Relaxed structures from a DFT study of Bi on Sb's site at the coherent twin boundary on (111) in GaSb (F-43m)

They can include metastable forms and reference structures, such as a clean host or a free molecule. Learned potentials proposed many of the starting structures, and made any amorphous part.

A guest at one site (BiGa120Sb119), relaxed in r2SCAN:
240
Lattice="13.009 -7.5107 0 0 15.0215 0 0 0 35.4334" pbc="T T T"
Sb 6.503 -3.755 2.639
Sb 10.836 -3.752 2.631
Sb 0 0 2.637
Sb 4.336 0 2.637
Sb 8.671 0.001 2.639
Sb 2.168 3.756 2.637
Sb 6.51 3.759 2.631
Sb 10.842 3.756 2.639
Sb 0 7.51 2.639
Sb 4.337 7.51 2.639
Sb 8.674 7.512 2.639
Sb 2.168 11.26 2.632
Ga 8.672 -5.005 3.522
Ga 13.003 -5.003 3.512
Ga 6.504 -1.25 3.524
Ga 10.84 -1.251 3.522
Ga 4.343 2.508 3.512
Ga 8.674 2.505 3.522
Ga 2.169 6.259 3.523
Ga 6.506 6.26 3.522
Ga 10.842 6.26 3.523
Ga 0.001 10.014 3.522
Ga 4.336 10.014 3.523
Ga 2.169 13.763 3.512
Sb 8.671 -5.006 6.176
Sb 12.999 -5.002 6.162
Sb 6.503 -1.251 6.178
Sb 10.839 -1.252 6.176
Sb 4.344 2.509 6.162
Sb 8.672 2.505 6.176
Sb 2.168 6.258 6.177
Sb 6.505 6.259 6.176
Sb 10.841 6.26 6.178
Sb 0 10.013 6.176
Sb 4.335 10.014 6.176
Sb 2.167 13.76 6.162
Ga 2.168 1.253 7.003
Ga 10.84 -6.257 7.066
Ga 4.336 -2.504 7.066
Ga 8.672 -2.502 7.067
Ga 13.008 -2.503 7.065
Ga 6.505 1.253 7.065
Ga 10.84 1.252 7.064
Ga 4.338 5.008 7.065
Ga 8.674 5.008 7.067
Ga 2.168 8.762 7.067
Ga 6.504 8.763 7.065
Ga 0 12.517 7.066
Sb 8.669 -2.503 9.74
Sb 12.998 -2.491 9.738
Bi 2.166 1.251 9.736
Sb 6.519 1.252 9.739
Sb 10.839 1.251 9.737
Sb 4.344 5.02 9.739
Sb 8.673 5.008 9.739
Sb 13 4.992 9.739
Sb 2.167 8.76 9.74
Sb 6.503 8.762 9.737
Sb 10.823 8.763 9.739
Sb 4.342 12.503 9.739
Ga 12.958 -4.979 10.648
Ga 6.501 -1.252 10.629
Ga 10.831 -1.246 10.629
Ga 4.383 2.531 10.647
Ga 8.68 2.505 10.629
Ga 13.004 2.493 10.629
Ga 2.166 6.257 10.629
Ga 6.509 6.265 10.629
Ga 10.839 6.259 10.629
Ga 4.336 10.004 10.629
Ga 8.66 10.016 10.629
Ga 2.166 13.712 10.648
Sb 8.671 -5.006 13.281
Sb 13 -5.003 13.294
Sb 6.504 -1.253 13.281
Sb 10.839 -1.252 13.281
Sb 4.344 2.508 13.294
Sb 8.673 2.504 13.281
Sb 2.167 6.259 13.281
Sb 6.505 6.259 13.281
Sb 10.839 6.258 13.28
Sb -0.001 10.012 13.281
Sb 4.335 10.013 13.282
Sb 2.167 13.759 13.294
Ga 10.833 -3.752 14.176
Ga 4.337 -0.002 14.165
Ga 8.671 0 14.165
Ga 13.007 -0.001 14.165
Ga 2.167 3.756 14.164
Ga 6.509 3.758 14.176
Ga 10.84 3.754 14.165
Ga 4.336 7.509 14.165
Ga 8.671 7.511 14.165
Ga 13.006 7.509 14.164
Ga 2.166 11.258 14.176
Ga 6.502 11.265 14.165
Sb 6.503 -3.756 16.82
Sb 10.836 -3.754 16.828
Sb -0.001 -0.001 16.82
Sb 4.336 -0.001 16.82
Sb 8.672 0 16.82
Sb 2.168 3.755 16.82
Sb 6.508 3.757 16.828
Sb 10.841 3.755 16.82
Sb -0.001 7.509 16.82
Sb 4.336 7.509 16.82
Sb 8.673 7.511 16.82
Sb 2.168 11.261 16.828
Ga 8.668 -2.502 17.708
Ga 2.167 1.251 17.704
Ga 6.504 1.251 17.705
Ga 10.84 1.251 17.704
Ga -0.001 5.006 17.705
Ga 4.336 5.006 17.705
Ga 8.675 5.008 17.708
Ga 2.167 8.757 17.709
Ga 6.503 8.762 17.704
Ga 10.84 8.762 17.705
Ga -0.001 12.517 17.706
Ga 4.335 12.517 17.706
Sb 10.841 -6.26 20.36
Sb 4.337 -2.504 20.36
Sb 8.671 -2.503 20.362
Sb 2.168 1.251 20.358
Sb 6.505 1.251 20.36
Sb 10.841 1.251 20.359
Sb 0 5.007 20.36
Sb 4.336 5.007 20.36
Sb 8.675 5.008 20.362
Sb 2.168 8.76 20.362
Sb 6.505 8.762 20.359
Sb 0 12.517 20.36
Ga 8.672 -5.008 21.243
Ga 2.168 -1.253 21.243
Ga 6.503 -1.252 21.245
Ga 10.841 -1.253 21.243
Ga 0 2.503 21.243
Ga 4.336 2.503 21.243
Ga 8.673 2.503 21.243
Ga 2.168 6.257 21.245
Ga 6.504 6.258 21.243
Ga 10.841 6.259 21.245
Ga 0 10.013 21.243
Ga 4.336 10.013 21.243
Sb 8.673 -5.008 23.896
Sb 2.169 -1.252 23.896
Sb 6.505 -1.252 23.898
Sb 10.842 -1.252 23.896
Sb 0.001 2.503 23.895
Sb 4.337 2.503 23.895
Sb 8.674 2.503 23.896
Sb 2.169 6.258 23.897
Sb 6.505 6.259 23.896
Sb 10.842 6.259 23.897
Sb 0.001 10.014 23.896
Sb 4.337 10.014 23.896
Ga 6.505 -3.756 24.784
Ga 10.841 -3.756 24.784
Ga 0.001 0 24.784
Ga 4.336 0 24.784
Ga 8.673 -0.001 24.784
Ga 2.168 3.754 24.784
Ga 6.505 3.755 24.784
Ga 10.841 3.754 24.784
Ga 0 7.51 24.784
Ga 4.337 7.51 24.784
Ga 8.673 7.51 24.784
Ga 2.168 11.265 24.784
Sb 6.506 -3.755 27.456
Sb 10.843 -3.755 27.456
Sb 0.002 0 27.456
Sb 4.338 0.001 27.456
Sb 8.675 0 27.456
Sb 2.17 3.755 27.456
Sb 6.507 3.756 27.456
Sb 10.843 3.755 27.456
Sb 0.002 7.511 27.456
Sb 4.338 7.511 27.456
Sb 8.675 7.511 27.456
Sb 2.17 11.266 27.456
Ga 8.675 -5.007 28.344
Ga 2.171 -1.251 28.344
Ga 6.507 -1.251 28.342
Ga 10.843 -1.251 28.344
Ga 0.003 2.504 28.344
Ga 4.339 2.504 28.344
Ga 8.675 2.504 28.344
Ga 2.171 6.259 28.342
Ga 6.507 6.26 28.344
Ga 10.844 6.26 28.342
Ga 0.003 10.015 28.344
Ga 4.339 10.015 28.344
Sb 8.674 -5.007 30.995
Sb 2.169 -1.252 30.995
Sb 6.505 -1.251 30.993
Sb 10.842 -1.252 30.995
Sb 0.001 2.504 30.995
Sb 4.338 2.504 30.995
Sb 8.674 2.504 30.995
Sb 2.169 6.258 30.993
Sb 6.506 6.259 30.995
Sb 10.843 6.259 30.993
Sb 0.001 10.014 30.995
Sb 4.338 10.014 30.995
Ga 10.842 -6.259 31.878
Ga 4.338 -2.503 31.878
Ga 8.673 -2.502 31.877
Ga 2.17 1.252 31.878
Ga 6.507 1.252 31.878
Ga 10.843 1.252 31.879
Ga 0.002 5.008 31.877
Ga 4.338 5.008 31.878
Ga 8.676 5.008 31.877
Ga 2.17 8.761 31.877
Ga 6.506 8.763 31.879
Ga 0.002 12.518 31.878
Sb 10.842 -6.258 34.532
Sb 4.337 -2.504 34.532
Sb 8.671 -2.502 34.531
Sb 2.169 1.252 34.533
Sb 6.505 1.252 34.532
Sb 10.842 1.252 34.534
Sb 0 5.007 34.532
Sb 4.338 5.008 34.532
Sb 8.676 5.009 34.53
Sb 2.169 8.76 34.531
Sb 6.505 8.763 34.534
Sb 0.001 12.518 34.532
Ga 6.505 -3.755 35.418
Ga 10.839 -3.753 35.412
Ga 0.001 0 35.416
Ga 4.338 0 35.416
Ga 8.673 0.001 35.417
Ga 2.169 3.756 35.416
Ga 6.509 3.758 35.412
Ga 10.843 3.756 35.417
Ga 0.001 7.511 35.417
Ga 4.338 7.511 35.418
Ga 8.675 7.512 35.418
Ga 2.169 11.263 35.412

A guest at one site (BiGa120Sb119), relaxed in r2SCAN:
240
Lattice="13.009 -7.5107 0 0 15.0215 0 0 0 35.4334" pbc="T T T"
Sb 6.504 -3.756 2.638
Sb 10.841 -3.755 2.638
Sb 4.336 -0.012 2.625
Sb 8.674 -0.001 2.639
Sb 2.158 3.76 2.625
Sb 6.514 3.761 2.625
Sb 10.841 3.756 2.639
Sb 0 7.51 2.638
Sb 4.336 7.512 2.639
Sb 8.673 7.51 2.639
Sb 13.007 7.51 2.639
Sb 2.168 11.265 2.638
Ga 8.673 -5.007 3.522
Ga 6.507 -1.252 3.523
Ga 10.842 -1.252 3.526
Ga -0.001 2.502 3.524
Ga 4.337 2.504 3.457
Ga 8.674 2.502 3.524
Ga 2.17 6.26 3.523
Ga 6.504 6.261 3.524
Ga 10.84 6.258 3.526
Ga 0 10.014 3.522
Ga 4.337 10.016 3.526
Ga 2.166 13.769 3.523
Sb 8.671 -5.006 6.175
Sb 12.992 -5.007 6.178
Sb 6.51 -1.265 6.177
Sb 10.84 -1.252 6.179
Bi 4.334 2.504 6.173
Sb 8.687 2.504 6.178
Sb 13.008 2.503 6.175
Sb 2.158 6.272 6.178
Sb 6.511 6.273 6.178
Sb 10.838 6.258 6.18
Sb 4.334 10.016 6.18
Sb 2.158 13.756 6.178
Ga 4.335 -2.502 7.071
Ga 8.677 -2.509 7.067
Ga 2.119 1.224 7.087
Ga 6.551 1.225 7.087
Ga 10.849 1.251 7.067
Ga -0.001 5.007 7.071
Ga 8.671 5.007 7.071
Ga 13.002 5 7.068
Ga 4.335 5.063 7.087
Ga 2.164 8.771 7.068
Ga 6.507 8.773 7.068
Ga 10.83 8.762 7.068
Sb 4.333 -2.502 9.743
Sb 8.671 -2.504 9.74
Sb 13.007 -2.504 9.743
Sb 10.839 1.251 9.74
Sb 8.668 5.007 9.743
Sb 13.004 5.006 9.741
Sb 2.165 8.764 9.74
Sb 6.502 8.765 9.741
Sb 10.836 8.762 9.741
Sb 2.156 1.247 9.754
Sb 6.51 1.247 9.753
Sb 4.334 5.018 9.754
Ga 13 -5.007 10.636
Ga 6.503 -1.256 10.636
Ga 10.838 -1.253 10.629
Ga 4.333 2.504 10.619
Ga 8.674 2.504 10.636
Ga 13.005 2.503 10.63
Ga 2.162 6.263 10.636
Ga 6.504 6.264 10.636
Ga 10.836 6.258 10.63
Ga 4.333 10.015 10.629
Ga 8.669 10.015 10.631
Ga 2.162 13.765 10.636
Sb 8.671 -5.006 13.282
Sb 13.004 -5.006 13.286
Sb 6.503 -1.254 13.286
Sb 10.839 -1.251 13.281
Sb 4.334 2.504 13.274
Sb 8.673 2.505 13.286
Sb 13.007 2.504 13.282
Sb 2.164 6.261 13.286
Sb 6.505 6.262 13.286
Sb 10.839 6.26 13.282
Sb 4.334 10.015 13.282
Sb 2.165 13.768 13.286
Ga 10.837 -3.754 14.168
Ga 4.334 0.001 14.163
Ga 8.671 0 14.166
Ga 13.004 0.001 14.168
Ga 2.167 3.755 14.164
Ga 6.501 3.755 14.163
Ga 10.84 3.757 14.168
Ga 4.334 7.512 14.166
Ga 8.672 7.512 14.168
Ga 13.006 7.511 14.166
Ga 2.165 11.264 14.168
Ga 6.502 11.264 14.168
Sb 6.503 -3.756 16.822
Sb 10.839 -3.754 16.822
Sb -0.001 0 16.821
Sb 4.335 0.001 16.818
Sb 8.672 0 16.82
Sb 13.007 0.001 16.822
Sb 2.168 3.756 16.819
Sb 6.503 3.756 16.818
Sb 10.841 3.756 16.822
Sb 4.335 7.512 16.821
Sb 8.672 7.512 16.822
Sb 2.167 11.266 16.822
Ga 10.84 -6.258 17.706
Ga 4.335 -2.503 17.703
Ga 8.671 -2.503 17.705
Ga 2.167 1.252 17.704
Ga 6.503 1.252 17.703
Ga 10.839 1.252 17.705
Ga -0.001 5.007 17.703
Ga 4.335 5.007 17.703
Ga 8.671 5.007 17.703
Ga 2.167 8.762 17.705
Ga 6.503 8.762 17.706
Ga -0.001 12.518 17.706
Sb 10.841 -6.258 20.36
Sb 4.337 -2.503 20.358
Sb 8.673 -2.503 20.359
Sb 2.169 1.252 20.358
Sb 6.505 1.252 20.358
Sb 10.841 1.252 20.359
Sb 0.001 5.007 20.358
Sb 4.337 5.008 20.358
Sb 8.673 5.007 20.358
Sb 2.168 8.763 20.36
Sb 6.505 8.763 20.36
Sb 0 12.518 20.36
Ga 8.672 -5.007 21.243
Ga 2.168 -1.251 21.242
Ga 6.504 -1.251 21.242
Ga 10.841 -1.252 21.242
Ga 0 2.504 21.242
Ga 4.336 2.504 21.241
Ga 8.672 2.504 21.242
Ga 2.168 6.259 21.242
Ga 6.504 6.259 21.242
Ga 10.84 6.259 21.242
Ga 0 10.014 21.242
Ga 4.336 10.015 21.242
Sb 8.674 -5.007 23.895
Sb 2.17 -1.252 23.895
Sb 6.505 -1.252 23.894
Sb 10.842 -1.252 23.895
Sb 0.002 2.504 23.895
Sb 4.338 2.504 23.894
Sb 8.674 2.504 23.895
Sb 2.169 6.259 23.895
Sb 6.506 6.259 23.895
Sb 10.842 6.259 23.895
Sb 0.001 10.015 23.895
Sb 4.338 10.015 23.895
Ga 6.505 -3.755 24.783
Ga 10.842 -3.756 24.783
Ga 0.001 0 24.782
Ga 4.337 0 24.783
Ga 8.673 0 24.782
Ga 2.169 3.755 24.783
Ga 6.505 3.755 24.783
Ga 10.842 3.755 24.783
Ga 0.001 7.511 24.783
Ga 4.337 7.51 24.782
Ga 8.673 7.511 24.783
Ga 2.169 11.266 24.783
Sb 6.508 -3.755 27.455
Sb 10.844 -3.755 27.455
Sb 0.004 0.001 27.453
Sb 4.34 0 27.455
Sb 8.675 0.001 27.453
Sb 2.171 3.756 27.455
Sb 6.508 3.756 27.455
Sb 10.844 3.756 27.455
Sb 0.003 7.511 27.455
Sb 4.34 7.51 27.453
Sb 8.676 7.511 27.455
Sb 2.171 11.266 27.455
Ga 8.677 -5.007 28.343
Ga 2.172 -1.251 28.342
Ga 6.509 -1.251 28.342
Ga 10.843 -1.25 28.341
Ga 0.004 2.504 28.342
Ga 4.34 2.504 28.343
Ga 8.677 2.504 28.342
Ga 2.172 6.26 28.342
Ga 6.508 6.26 28.342
Ga 10.846 6.26 28.341
Ga 0.004 10.015 28.343
Ga 4.34 10.013 28.341
Sb 8.675 -5.008 30.995
Sb 2.171 -1.253 30.993
Sb 6.507 -1.252 30.993
Sb 10.841 -1.251 30.992
Sb 0.002 2.503 30.993
Sb 4.339 2.503 30.994
Sb 8.676 2.504 30.993
Sb 2.171 6.258 30.993
Sb 6.507 6.259 30.993
Sb 10.846 6.26 30.992
Sb 0.003 10.014 30.994
Sb 4.339 10.011 30.991
Ga 10.844 -6.259 31.878
Ga 8.675 -2.504 31.878
Ga 2.171 1.251 31.877
Ga 6.508 1.251 31.877
Ga 10.844 1.252 31.878
Ga 0 5.009 31.872
Ga 4.34 5.007 31.877
Ga 8.679 5.009 31.872
Ga 2.171 8.762 31.877
Ga 6.508 8.762 31.878
Ga 0.004 12.518 31.878
Ga 4.34 12.514 31.871
Sb 10.843 -6.259 34.533
Sb 8.673 -2.504 34.533
Sb 13.005 -2.501 34.525
Sb 2.17 1.251 34.531
Sb 6.506 1.251 34.531
Sb 10.842 1.252 34.533
Sb 4.338 5.007 34.531
Sb 8.68 5.01 34.525
Sb 2.17 8.761 34.532
Sb 6.507 8.761 34.533
Sb 0.003 12.517 34.533
Sb 4.338 12.511 34.524
Ga 6.506 -3.756 35.417
Ga 10.842 -3.755 35.416
Ga 0.003 0 35.417
Ga 4.338 -0.008 35.406
Ga 8.674 0 35.417
Ga 2.163 3.759 35.406
Ga 6.514 3.759 35.406
Ga 10.844 3.756 35.417
Ga 0.001 7.511 35.416
Ga 4.339 7.51 35.417
Ga 8.676 7.511 35.417
Ga 2.171 11.265 35.416

A guest at one site (BiGa120Sb119), relaxed in r2SCAN:
240
Lattice="13.009 -7.5107 0 0 15.0215 0 0 0 35.4334" pbc="T T T"
Sb 10.838 -3.754 2.637
Sb -0.001 0 2.638
Sb 4.335 0 2.638
Sb 8.671 0 2.638
Sb 13.007 0.001 2.637
Sb 2.167 3.756 2.638
Sb 6.503 3.755 2.638
Sb 10.841 3.756 2.637
Sb 4.335 7.511 2.638
Sb 8.673 7.512 2.637
Sb 2.167 11.265 2.637
Sb 6.503 11.265 2.637
Ga 8.672 -5.007 3.522
Ga 13.007 -5.005 3.519
Ga 2.168 -1.253 3.519
Ga 6.504 -1.253 3.519
Ga 10.84 -1.251 3.522
Ga 4.336 2.504 3.524
Ga 8.674 2.505 3.519
Ga 2.166 6.26 3.519
Ga 6.506 6.26 3.519
Ga 10.841 6.26 3.522
Ga -0.001 10.015 3.523
Ga 4.336 10.014 3.522
Sb 8.671 -5.007 6.176
Sb 13.005 -5.006 6.171
Sb 6.503 -1.255 6.171
Sb 10.839 -1.251 6.176
Sb 4.335 2.504 6.177
Sb 8.674 2.505 6.171
Sb 13.008 2.504 6.176
Sb 2.164 6.261 6.171
Sb 6.506 6.261 6.171
Sb 10.84 6.259 6.175
Sb 4.335 10.014 6.176
Sb 2.166 13.767 6.171
Ga 10.84 -6.258 7.064
Ga 4.336 -2.503 7.063
Ga 8.672 -2.503 7.064
Ga 2.162 1.249 7.054
Ga 6.509 1.249 7.055
Ga 10.84 1.253 7.065
Ga -0.001 5.008 7.063
Ga 4.336 5.014 7.054
Ga 8.672 5.008 7.063
Ga 2.167 8.764 7.064
Ga 6.504 8.763 7.064
Ga -0.001 12.518 7.064
Sb 10.839 -6.259 9.737
Sb 8.671 -2.504 9.737
Sb 13.006 -2.503 9.736
Sb 2.158 1.246 9.724
Sb 6.512 1.247 9.724
Sb 10.839 1.252 9.737
Sb 4.335 5.017 9.724
Sb 8.672 5.008 9.736
Sb 2.166 8.762 9.737
Sb 6.503 8.762 9.737
Sb -0.001 12.518 9.737
Sb 4.335 12.516 9.736
Ga 13.006 -5.006 10.625
Ga 6.501 -1.254 10.626
Ga 10.838 -1.252 10.626
Ga 4.334 2.503 10.567
Ga 8.671 2.505 10.625
Ga 13.007 2.503 10.626
Ga 2.164 6.258 10.626
Ga 6.504 6.258 10.625
Ga 10.84 6.259 10.626
Ga 4.334 10.013 10.626
Ga 8.671 10.014 10.625
Ga 2.167 13.767 10.626
Sb 8.673 -5.007 13.277
Sb 12.993 -5.007 13.278
Sb 6.512 -1.265 13.279
Sb 10.84 -1.251 13.279
Bi 4.336 2.504 13.281
Sb 8.688 2.504 13.279
Sb 2.16 6.272 13.279
Sb 6.512 6.272 13.278
Sb 10.842 6.26 13.279
Sb 0 10.014 13.278
Sb 4.336 10.013 13.279
Sb 2.161 13.756 13.279
Ga 10.831 -3.753 14.164
Ga 4.336 -0.057 14.184
Ga 0 -0.001 14.165
Ga 8.672 0 14.165
Ga 13.002 0.006 14.164
Ga 2.118 3.783 14.184
Ga 6.553 3.783 14.185
Ga 10.849 3.757 14.164
Ga 4.336 7.51 14.165
Ga 8.679 7.517 14.163
Ga 2.165 11.256 14.164
Ga 6.506 11.256 14.164
Sb 10.841 -3.755 16.82
Sb 0 -0.001 16.819
Sb 4.337 -0.011 16.834
Sb 8.675 -0.001 16.82
Sb 2.16 3.76 16.834
Sb 6.514 3.76 16.834
Sb 10.843 3.756 16.82
Sb -0.001 7.51 16.82
Sb 4.337 7.511 16.819
Sb 8.675 7.51 16.819
Sb 2.17 11.264 16.82
Sb 6.505 11.264 16.819
Ga 10.841 -6.259 17.704
Ga 8.672 -2.505 17.704
Ga 13.003 -2.501 17.716
Ga 2.167 1.25 17.704
Ga 6.507 1.25 17.704
Ga 10.842 1.252 17.705
Ga 4.337 5.008 17.704
Ga 8.68 5.01 17.715
Ga 2.167 8.761 17.704
Ga 6.506 8.761 17.704
Ga 0.002 12.516 17.704
Ga 4.337 12.509 17.716
Sb 10.843 -6.259 20.359
Sb 8.673 -2.504 20.359
Sb 13.006 -2.502 20.368
Sb 2.169 1.251 20.36
Sb 6.506 1.251 20.36
Sb 10.842 1.252 20.36
Sb 4.338 5.007 20.359
Sb 8.678 5.009 20.367
Sb 2.169 8.761 20.36
Sb 6.506 8.761 20.359
Sb 0.002 12.517 20.359
Sb 4.338 12.512 20.368
Ga 8.674 -5.008 21.243
Ga 2.169 -1.253 21.245
Ga 6.506 -1.253 21.245
Ga 10.838 -1.251 21.247
Ga 0.001 2.502 21.244
Ga 4.337 2.502 21.243
Ga 8.674 2.503 21.245
Ga 2.169 6.258 21.245
Ga 6.506 6.258 21.244
Ga 10.846 6.26 21.247
Ga 0.001 10.013 21.243
Ga 4.337 10.009 21.247
Sb 8.674 -5.008 23.896
Sb 2.17 -1.253 23.898
Sb 6.506 -1.253 23.897
Sb 10.841 -1.252 23.899
Sb 0.002 2.502 23.897
Sb 4.338 2.503 23.896
Sb 8.674 2.503 23.897
Sb 2.17 6.258 23.897
Sb 6.506 6.258 23.897
Sb 10.844 6.259 23.899
Sb 0.002 10.013 23.896
Sb 4.338 10.011 23.899
Ga 6.506 -3.757 24.785
Ga 10.842 -3.757 24.785
Ga 0.002 -0.001 24.787
Ga 4.337 -0.001 24.785
Ga 8.673 -0.001 24.787
Ga 2.169 3.754 24.785
Ga 6.505 3.754 24.785
Ga 10.842 3.754 24.785
Ga 0.001 7.51 24.785
Ga 4.337 7.508 24.787
Ga 8.674 7.51 24.785
Ga 2.169 11.265 24.785
Sb 6.507 -3.756 27.457
Sb 10.843 -3.756 27.457
Sb 0.002 0 27.458
Sb 4.338 0 27.457
Sb 8.674 0 27.459
Sb 2.17 3.755 27.456
Sb 6.507 3.755 27.456
Sb 10.843 3.755 27.457
Sb 0.002 7.51 27.457
Sb 4.338 7.51 27.458
Sb 8.675 7.511 27.457
Sb 2.17 11.266 27.457
Ga 8.675 -5.007 28.344
Ga 2.171 -1.252 28.345
Ga 6.507 -1.252 28.345
Ga 10.844 -1.252 28.344
Ga 0.003 2.504 28.345
Ga 4.339 2.504 28.344
Ga 8.675 2.504 28.345
Ga 2.171 6.259 28.345
Ga 6.508 6.259 28.345
Ga 10.843 6.259 28.344
Ga 0.003 10.014 28.344
Ga 4.339 10.015 28.344
Sb 8.673 -5.008 30.996
Sb 2.169 -1.252 30.996
Sb 6.505 -1.252 30.996
Sb 10.842 -1.252 30.996
Sb 0.001 2.504 30.996
Sb 4.337 2.503 30.996
Sb 8.673 2.503 30.996
Sb 2.169 6.258 30.996
Sb 6.505 6.258 30.996
Sb 10.842 6.258 30.996
Sb 0.001 10.014 30.996
Sb 4.337 10.014 30.996
Ga 10.842 -6.259 31.878
Ga 4.338 -2.504 31.879
Ga 8.674 -2.504 31.878
Ga 2.169 1.252 31.879
Ga 6.506 1.252 31.879
Ga 10.842 1.252 31.878
Ga 0.001 5.007 31.879
Ga 4.338 5.007 31.879
Ga 8.674 5.007 31.879
Ga 2.169 8.762 31.878
Ga 6.506 8.762 31.878
Ga 0.001 12.518 31.878
Sb 10.841 -6.259 34.532
Sb 4.336 -2.504 34.534
Sb 8.672 -2.503 34.532
Sb 2.168 1.252 34.533
Sb 6.504 1.252 34.533
Sb 10.84 1.252 34.533
Sb 0 5.007 34.534
Sb 4.336 5.007 34.533
Sb 8.673 5.007 34.534
Sb 2.168 8.762 34.533
Sb 6.504 8.762 34.532
Sb 0 12.518 34.532
Ga 6.505 -3.756 35.416
Ga 10.84 -3.755 35.416
Ga 0 0 35.417
Ga 4.337 0 35.417
Ga 8.673 0 35.417
Ga 2.169 3.756 35.417
Ga 6.505 3.756 35.417
Ga 10.842 3.756 35.416
Ga -0.001 7.511 35.416
Ga 4.337 7.511 35.417
Ga 8.674 7.511 35.416
Ga 2.168 11.265 35.416
